Relaxed structures from a DFT study of AlClF2 adsorbed on Al-terminated Al3Ti(110)

They can include metastable forms and reference structures, such as a clean host or a free molecule. Learned potentials proposed many of the starting structures, and made any amorphous part.

A slab (Al67ClF2Ti18), relaxed in rev-vdW-DF2 with the first 48 atoms held:
88
Lattice="10.842 0 0 -2.7105 12.9145 0 0 0 25" pbc="T T F"
Al 1.355 2.152 6
Al 4.066 2.152 6
Al 6.776 2.152 6
Al 9.487 2.152 6
Al -1.355 6.457 6
Al 1.355 6.457 6
Al 4.066 6.457 6
Al 6.776 6.457 6
Al -1.355 10.762 6
Al 1.355 10.762 6
Al 4.066 10.762 6
Al 6.776 10.762 6
Al 0 0 7.355
Ti 2.711 0 7.355
Al 5.421 0 7.355
Ti 8.132 0 7.355
Ti 0 4.305 7.355
Al 2.71 4.305 7.355
Ti 5.421 4.305 7.355
Al 8.132 4.305 7.355
Al 0 8.61 7.355
Ti 2.711 8.61 7.355
Al 5.421 8.61 7.355
Ti 8.131 8.61 7.355
Al 1.355 2.152 8.71
Al 4.066 2.152 8.71
Al 6.776 2.152 8.71
Al 9.487 2.152 8.71
Al -1.355 6.457 8.71
Al 1.355 6.457 8.71
Al 4.066 6.457 8.71
Al 6.776 6.457 8.71
Al -1.355 10.762 8.71
Al 1.355 10.762 8.71
Al 4.066 10.762 8.71
Al 6.776 10.762 8.71
Ti 0 0 10.066
Al 2.711 0 10.066
Ti 5.421 0 10.066
Al 8.132 0 10.066
Al 0 4.305 10.066
Ti 2.71 4.305 10.066
Al 5.421 4.305 10.066
Ti 8.132 4.305 10.066
Ti 0 8.61 10.066
Al 2.711 8.61 10.066
Ti 5.421 8.61 10.066
Al 8.131 8.61 10.066
Al 1.362 2.147 11.431
Al 4.07 2.155 11.38
Al 6.78 2.158 11.405
Al 9.491 2.154 11.387
Al 1.352 6.456 11.412
Al 4.061 6.454 11.408
Al 6.774 6.46 11.411
Al 9.485 6.46 11.413
Al -1.349 10.767 11.433
Al 1.359 10.759 11.378
Al 4.07 10.757 11.403
Al 6.781 10.761 11.389
Ti 2.744 0 12.765
Ti 8.141 -0.001 12.767
Ti -0.005 4.288 12.798
Ti 5.419 4.301 12.782
Ti 2.708 8.61 12.783
Ti 8.125 8.63 12.798
Al 0.012 -0.001 12.915
Al 5.457 0.001 12.907
Al 2.704 4.267 13.01
Al 8.125 4.317 12.965
Al -0.006 8.645 13.013
Al 5.413 8.599 12.963
Al 4.106 2.126 13.999
Al 9.454 2.159 14.027
Al 1.393 10.789 13.997
Al 6.743 10.757 14.028
Al 6.779 2.145 14.061
Al 1.348 6.45 14.064
Al -1.355 6.462 14.068
Al 4.058 6.455 14.061
Al 6.776 6.461 14.067
Al 4.067 10.77 14.058
Al 1.314 2.137 14.181
Al -1.397 10.774 14.185
Al 2.572 -0.001 15.506
F 1.457 1.402 15.935
F -1.256 11.514 15.936
Cl 1.355 12.913 17.046

A slab (Al67ClF2Ti18), relaxed in rev-vdW-DF2 with the first 48 atoms held:
88
Lattice="10.842 0 0 -2.7105 12.9145 0 0 0 25" pbc="T T F"
Al 1.355 2.152 6
Al 4.066 2.152 6
Al 6.776 2.152 6
Al 9.487 2.152 6
Al -1.355 6.457 6
Al 1.355 6.457 6
Al 4.066 6.457 6
Al 6.776 6.457 6
Al -1.355 10.762 6
Al 1.355 10.762 6
Al 4.066 10.762 6
Al 6.776 10.762 6
Al 0 0 7.355
Ti 2.711 0 7.355
Al 5.421 0 7.355
Ti 8.132 0 7.355
Ti 0 4.305 7.355
Al 2.71 4.305 7.355
Ti 5.421 4.305 7.355
Al 8.132 4.305 7.355
Al 0 8.61 7.355
Ti 2.711 8.61 7.355
Al 5.421 8.61 7.355
Ti 8.131 8.61 7.355
Al 1.355 2.152 8.71
Al 4.066 2.152 8.71
Al 6.776 2.152 8.71
Al 9.487 2.152 8.71
Al -1.355 6.457 8.71
Al 1.355 6.457 8.71
Al 4.066 6.457 8.71
Al 6.776 6.457 8.71
Al -1.355 10.762 8.71
Al 1.355 10.762 8.71
Al 4.066 10.762 8.71
Al 6.776 10.762 8.71
Ti 0 0 10.066
Al 2.711 0 10.066
Ti 5.421 0 10.066
Al 8.132 0 10.066
Al 0 4.305 10.066
Ti 2.71 4.305 10.066
Al 5.421 4.305 10.066
Ti 8.132 4.305 10.066
Ti 0 8.61 10.066
Al 2.711 8.61 10.066
Ti 5.421 8.61 10.066
Al 8.131 8.61 10.066
Al 1.354 2.148 11.383
Al 9.487 2.148 11.382
Al 4.064 2.157 11.412
Al 6.776 2.158 11.412
Al 1.356 6.459 11.407
Al 4.066 6.459 11.392
Al 6.775 6.459 11.395
Al 9.485 6.459 11.409
Al -1.354 10.759 11.41
Al 1.355 10.766 11.41
Al 4.064 10.764 11.411
Al 6.774 10.758 11.409
Ti 2.703 0.008 12.78
Ti 8.135 0.008 12.782
Ti -0.002 4.302 12.768
Ti 5.419 4.302 12.783
Ti 2.708 8.609 12.79
Ti 8.131 8.602 12.789
Al 2.695 4.281 12.922
Al 8.144 4.284 12.92
Al 8.129 12.886 12.947
Al 5.42 0.059 13.021
Al -0.001 8.61 12.975
Al 5.419 8.594 12.994
Al 1.317 2.134 14.018
Al 9.521 2.136 14.017
Al 4.048 6.433 14.033
Al 6.791 6.434 14.034
Al 3.981 2.141 14.137
Al 6.855 2.15 14.136
Al -1.353 6.446 14.063
Al 1.35 6.448 14.061
Al -1.355 10.765 14.066
Al 1.354 10.773 14.061
Al 4.065 10.772 14.063
Al 6.768 10.764 14.065
Al 5.411 4.054 15.518
F 4.122 2.788 15.909
F 6.715 2.804 15.909
Cl 5.386 5.441 17.16

A slab (Al67ClF2Ti18), relaxed in rev-vdW-DF2 with the first 48 atoms held:
88
Lattice="10.842 0 0 -2.7105 12.9145 0 0 0 25" pbc="T T F"
Al 1.355 2.152 6
Al 4.066 2.152 6
Al 6.776 2.152 6
Al 9.487 2.152 6
Al -1.355 6.457 6
Al 1.355 6.457 6
Al 4.066 6.457 6
Al 6.776 6.457 6
Al -1.355 10.762 6
Al 1.355 10.762 6
Al 4.066 10.762 6
Al 6.776 10.762 6
Al 0 0 7.355
Ti 2.711 0 7.355
Al 5.421 0 7.355
Ti 8.132 0 7.355
Ti 0 4.305 7.355
Al 2.71 4.305 7.355
Ti 5.421 4.305 7.355
Al 8.132 4.305 7.355
Al 0 8.61 7.355
Ti 2.711 8.61 7.355
Al 5.421 8.61 7.355
Ti 8.131 8.61 7.355
Al 1.355 2.152 8.71
Al 4.066 2.152 8.71
Al 6.776 2.152 8.71
Al 9.487 2.152 8.71
Al -1.355 6.457 8.71
Al 1.355 6.457 8.71
Al 4.066 6.457 8.71
Al 6.776 6.457 8.71
Al -1.355 10.762 8.71
Al 1.355 10.762 8.71
Al 4.066 10.762 8.71
Al 6.776 10.762 8.71
Ti 0 0 10.066
Al 2.711 0 10.066
Ti 5.421 0 10.066
Al 8.132 0 10.066
Al 0 4.305 10.066
Ti 2.71 4.305 10.066
Al 5.421 4.305 10.066
Ti 8.132 4.305 10.066
Ti 0 8.61 10.066
Al 2.711 8.61 10.066
Ti 5.421 8.61 10.066
Al 8.131 8.61 10.066
Al 1.354 2.154 11.409
Al 4.067 2.155 11.407
Al 6.777 2.154 11.392
Al 9.486 2.154 11.395
Al 1.357 6.454 11.41
Al 4.066 6.461 11.41
Al 6.775 6.459 11.411
Al 9.485 6.452 11.409
Al -1.354 10.757 11.382
Al 1.354 10.758 11.383
Al 4.065 10.767 11.413
Al 6.777 10.767 11.412
Ti 0.001 4.297 12.789
Ti 5.42 4.304 12.79
Ti 2.704 8.618 12.781
Ti 8.137 8.617 12.781
Ti 0 12.912 12.768
Ti 5.421 12.911 12.784
Al -0.001 8.581 12.947
Al -2.696 12.893 12.921
Al 2.697 12.89 12.922
Al 2.711 4.305 12.975
Al 8.131 4.289 12.994
Al 5.421 8.669 13.02
Al 6.76 2.128 14.033
Al 9.504 2.128 14.035
Al -1.319 10.745 14.016
Al 1.319 10.744 14.018
Al 1.359 2.141 14.063
Al 4.063 2.143 14.061
Al 1.358 6.46 14.066
Al 4.067 6.468 14.061
Al 6.778 6.467 14.062
Al 9.481 6.458 14.064
Al 3.983 10.752 14.139
Al 6.858 10.755 14.136
Al 5.421 12.661 15.519
F 4.126 11.401 15.91
F 6.718 11.402 15.909
Cl 8.127 1.131 17.163

A slab (Al67ClF2Ti18), relaxed in rev-vdW-DF2 with the first 48 atoms held:
88
Lattice="10.842 0 0 -2.7105 12.9145 0 0 0 25" pbc="T T F"
Al 1.355 2.152 6
Al 4.066 2.152 6
Al 6.776 2.152 6
Al 9.487 2.152 6
Al -1.355 6.457 6
Al 1.355 6.457 6
Al 4.066 6.457 6
Al 6.776 6.457 6
Al -1.355 10.762 6
Al 1.355 10.762 6
Al 4.066 10.762 6
Al 6.776 10.762 6
Al 0 0 7.355
Ti 2.711 0 7.355
Al 5.421 0 7.355
Ti 8.132 0 7.355
Ti 0 4.305 7.355
Al 2.71 4.305 7.355
Ti 5.421 4.305 7.355
Al 8.132 4.305 7.355
Al 0 8.61 7.355
Ti 2.711 8.61 7.355
Al 5.421 8.61 7.355
Ti 8.131 8.61 7.355
Al 1.355 2.152 8.71
Al 4.066 2.152 8.71
Al 6.776 2.152 8.71
Al 9.487 2.152 8.71
Al -1.355 6.457 8.71
Al 1.355 6.457 8.71
Al 4.066 6.457 8.71
Al 6.776 6.457 8.71
Al -1.355 10.762 8.71
Al 1.355 10.762 8.71
Al 4.066 10.762 8.71
Al 6.776 10.762 8.71
Ti 0 0 10.066
Al 2.711 0 10.066
Ti 5.421 0 10.066
Al 8.132 0 10.066
Al 0 4.305 10.066
Ti 2.71 4.305 10.066
Al 5.421 4.305 10.066
Ti 8.132 4.305 10.066
Ti 0 8.61 10.066
Al 2.711 8.61 10.066
Ti 5.421 8.61 10.066
Al 8.131 8.61 10.066
Al 6.772 2.148 11.408
Al 1.353 2.156 11.412
Al 4.062 2.151 11.411
Al 9.483 2.154 11.41
Al -1.351 6.457 11.39
Al 1.361 6.463 11.435
Al 4.069 6.457 11.372
Al 6.779 6.453 11.403
Al -1.353 10.762 11.381
Al 1.361 10.757 11.421
Al 4.069 10.763 11.383
Al 6.778 10.766 11.408
Ti -0.008 4.321 12.794
Ti 5.419 4.302 12.78
Ti 2.738 8.612 12.788
Ti 8.14 8.609 12.769
Ti -0.008 12.902 12.785
Ti 5.419 12.912 12.781
Al 0.012 8.607 12.939
Al 5.455 8.611 12.915
Al 10.834 0.014 12.964
Al 2.703 4.332 13.003
Al 8.123 4.292 12.961
Al 2.704 12.88 12.997
Al 9.454 6.447 14.03
Al 4.11 6.467 13.984
Al 4.103 10.744 14.004
Al -1.385 10.769 14.018
Al 4.057 2.14 14.064
Al 6.767 2.15 14.061
Al 1.355 2.154 14.067
Al 9.485 2.156 14.067
Al 6.781 6.462 14.058
Al 6.779 10.757 14.064
Al 1.31 6.448 14.184
Al 1.329 10.756 14.168
Al 2.632 8.527 15.54
F 1.495 7.117 15.936
Cl 1.382 10.241 16.508
F 3.884 8.329 16.645

A slab (Al67ClF2Ti18), relaxed in rev-vdW-DF2 with the first 48 atoms held:
88
Lattice="10.842 0 0 -2.7105 12.9145 0 0 0 25" pbc="T T F"
Al 1.355 2.152 6
Al 4.066 2.152 6
Al 6.776 2.152 6
Al 9.487 2.152 6
Al -1.355 6.457 6
Al 1.355 6.457 6
Al 4.066 6.457 6
Al 6.776 6.457 6
Al -1.355 10.762 6
Al 1.355 10.762 6
Al 4.066 10.762 6
Al 6.776 10.762 6
Al 0 0 7.355
Ti 2.711 0 7.355
Al 5.421 0 7.355
Ti 8.132 0 7.355
Ti 0 4.305 7.355
Al 2.71 4.305 7.355
Ti 5.421 4.305 7.355
Al 8.132 4.305 7.355
Al 0 8.61 7.355
Ti 2.711 8.61 7.355
Al 5.421 8.61 7.355
Ti 8.131 8.61 7.355
Al 1.355 2.152 8.71
Al 4.066 2.152 8.71
Al 6.776 2.152 8.71
Al 9.487 2.152 8.71
Al -1.355 6.457 8.71
Al 1.355 6.457 8.71
Al 4.066 6.457 8.71
Al 6.776 6.457 8.71
Al -1.355 10.762 8.71
Al 1.355 10.762 8.71
Al 4.066 10.762 8.71
Al 6.776 10.762 8.71
Ti 0 0 10.066
Al 2.711 0 10.066
Ti 5.421 0 10.066
Al 8.132 0 10.066
Al 0 4.305 10.066
Ti 2.71 4.305 10.066
Al 5.421 4.305 10.066
Ti 8.132 4.305 10.066
Ti 0 8.61 10.066
Al 2.711 8.61 10.066
Ti 5.421 8.61 10.066
Al 8.131 8.61 10.066
Al 1.356 2.146 11.411
Al 4.068 2.151 11.413
Al 6.775 2.156 11.412
Al 9.486 2.155 11.41
Al 4.066 6.448 11.397
Al -1.35 6.463 11.391
Al 1.359 6.457 11.37
Al 6.778 6.456 11.429
Al -1.359 10.766 11.435
Al 1.353 10.769 11.405
Al 4.064 10.765 11.402
Al 6.775 10.765 11.368
Ti 8.137 8.602 12.743
Ti 0.01 4.312 12.77
Ti 5.423 4.32 12.802
Ti 2.705 8.609 12.765
Ti 0.002 12.9 12.804
Ti 5.42 12.913 12.783
Al 0.002 8.618 12.935
Al 5.402 8.581 12.885
Al 5.423 0.004 12.969
Al 2.719 4.28 12.957
Al 8.125 4.354 13.032
Al 8.135 12.879 13.013
Al 1.399 6.449 13.998
Al 4.053 6.456 14.043
Al 6.736 10.729 13.97
Al 1.351 2.151 14.065
Al 4.069 2.152 14.07
Al 6.783 2.158 14.064
Al 9.494 2.161 14.059
Al -1.287 6.409 14.094
Al 4.056 10.748 14.054
Al 1.363 10.76 14.056
Al 6.726 6.552 14.184
Al -1.345 10.751 14.19
Al 8.336 8.494 15.394
F 6.898 7.588 15.981
F -1.789 10.005 16.06
Cl -1.099 7.016 16.473
